Relaxed crystal structures

InS (Pnnm), relaxed in r2SCAN+U+rVV10:
{"group": "Pnnm", "cell": {"a": 4.463, "b": 10.719, "c": 3.958}, "sites": [["In", "4g", 0.122, 0.1194, 0], ["S", "4g", 0.02, 0.6529, 0]]}

BAs (F-43m), relaxed in r2SCAN+U+rVV10:
{"group": "F-43m", "cell": {"a": 4.775}, "sites": [["B", "4a", 0, 0, 0], ["As", "4c", 0.25, 0.25, 0.25]]}

IrP2 (P21/c), relaxed in r2SCAN+U+rVV10:
{"group": "P2_1/c", "cell": {"a": 5.757, "b": 5.796, "c": 5.859, "beta": 111.39}, "sites": [["Ir", "4e", 0.2279, 0.001, 0.2082], ["P", "4e", 0.1656, 0.1236, 0.8115], ["P", "4e", 0.3421, 0.6186, 0.1295]]}

Cs2S (Pnma), relaxed in r2SCAN+U+rVV10:
{"group": "Pnma", "cell": {"a": 8.416, "b": 5.356, "c": 10.377}, "sites": [["Cs", "4c", 0.0268, 0.25, 0.1769], ["Cs", "4c", 0.1495, 0.25, 0.5731], ["S", "4c", 0.2419, 0.25, 0.8897]]}

Ba2S3 (I41md), relaxed in r2SCAN+U+rVV10:
{"group": "I4_1md", "cell": {"a": 5.949, "c": 16.089}, "sites": [["Ba", "4a", 0, 0, 0], ["Ba", "4a", 0, 0, 0.4003], ["S", "4a", 0, 0, 0.1978], ["S", "8b", 0, 0.3227, 0.8376]]}
